Relaxed point defects in KCu3Si3Ge4S12 (P-43n)

Each is one defect in a periodic cell, named by the atoms that it adds and removes. Nearby atoms may have rearranged, and its site needn't be the most stable one. Unless it was free, the lattice is the bulk crystal's, which may come from another functional.

One Ge vacancy (Cu12Ge15K4S48Si12, net moment 2 μB), relaxed in r2SCAN+rVV10:
91
Lattice="9.8594 9.8594 0 9.8594 0 9.8594 -19.7188 -19.7188 -19.7188" pbc="T T T"
K -19.423 -19.423 -19.423
Ge -12.654 -12.662 -16.89
K -16.128 -16.128 -16.128
S -8.616 -8.743 -16.134
Cu -9.857 -12.338 -14.763
Si -7.453 -9.845 -14.789
S -6.199 -8.504 -13.661
S -11.215 -13.687 -13.509
S -8.609 -10.992 -13.383
Ge -2.803 -7.03 -12.654
Ge -7.045 -12.643 -12.64
Si -9.849 -14.784 -12.29
Cu -4.912 -9.838 -12.312
Ge -11.99 -11.99 -11.99
Ge -7.706 -7.716 -11.959
S -6.027 -6.168 -11.215
S -10.974 -16.145 -11.084
S -8.728 -13.406 -11.081
S -6.285 -11.092 -10.96
S -3.55 -8.589 -10.953
Si -4.902 -12.294 -9.854
K -9.87 -9.87 -9.87
Cu -2.478 -4.904 -9.857
Cu -7.418 -14.802 -9.819
Si -4.922 -7.383 -9.844
S -3.544 -11.095 -8.731
S -6.287 -8.6 -8.732
S 1.117 -6.274 -8.616
S -1.133 -3.524 -8.609
S -6.04 -13.508 -8.506
S -3.819 -6.162 -8.471
Ge -2.119 -7.69 -7.714
Ge 2.143 -2.1 -7.706
Si 0.014 -4.929 -7.453
Cu -4.914 -9.846 -7.375
Ge -7.053 -7.053 -7.053
S -1.225 -10.974 -6.286
S 1.259 1.128 -6.287
S -1.346 -6.009 -6.183
S 1.355 -3.801 -6.199
S -3.65 -8.476 -6.026
S 3.691 -1.355 -6.027
Si -2.431 -9.849 -4.925
Cu 0.041 -7.418 -4.943
K -4.92 -4.92 -4.92
Cu 0.022 -2.453 -4.912
Si 2.476 0.015 -4.922
S -3.65 -11.215 -3.828
S 3.697 1.388 -3.819
S -1.355 -3.8 -3.659
S 1.353 -6.04 -3.648
S -1.222 -8.728 -3.547
S 1.27 -1.093 -3.55
Ge -2.78 -7.045 -2.784
Ge 2.829 -2.795 -2.803
Cu 4.956 0.002 -2.478
Si 0.005 -4.902 -2.435
Ge -2.103 -2.103 -2.103
Ge 2.169 2.145 -2.119
S 6.031 -3.65 -1.355
S 3.851 3.676 -1.346
S -1.101 -6.285 -1.233
S 1.129 -3.544 -1.235
S 3.573 -1.225 -1.115
S 6.336 1.251 -1.133
Cu 2.484 -4.914 0.014
Si 4.934 -2.431 0.011
Si 4.93 2.407 0.014
Cu 7.407 4.948 0.022
S 6.312 -1.222 1.131
S 3.585 1.243 1.117
S 10.987 3.572 1.259
S 8.766 6.31 1.27
S 3.833 -3.65 1.383
S 6.058 3.66 1.355
Ge 7.76 2.153 2.143
Ge 12.005 7.74 2.169
Cu 4.916 0.041 2.441
Si 9.874 4.938 2.476
Ge 7.076 -2.78 2.814
S 8.626 -1.101 3.575
S 8.504 3.833 3.691
S 11.247 6.04 3.697
S 6.211 1.353 3.819
S 13.536 8.513 3.851
Cu 9.873 2.484 4.946
Si 7.425 0.005 4.957
S 6.2 -1.355 6.06
S 11.242 3.833 6.21
S 8.624 1.129 6.315
S 15.919 6.2 8.504
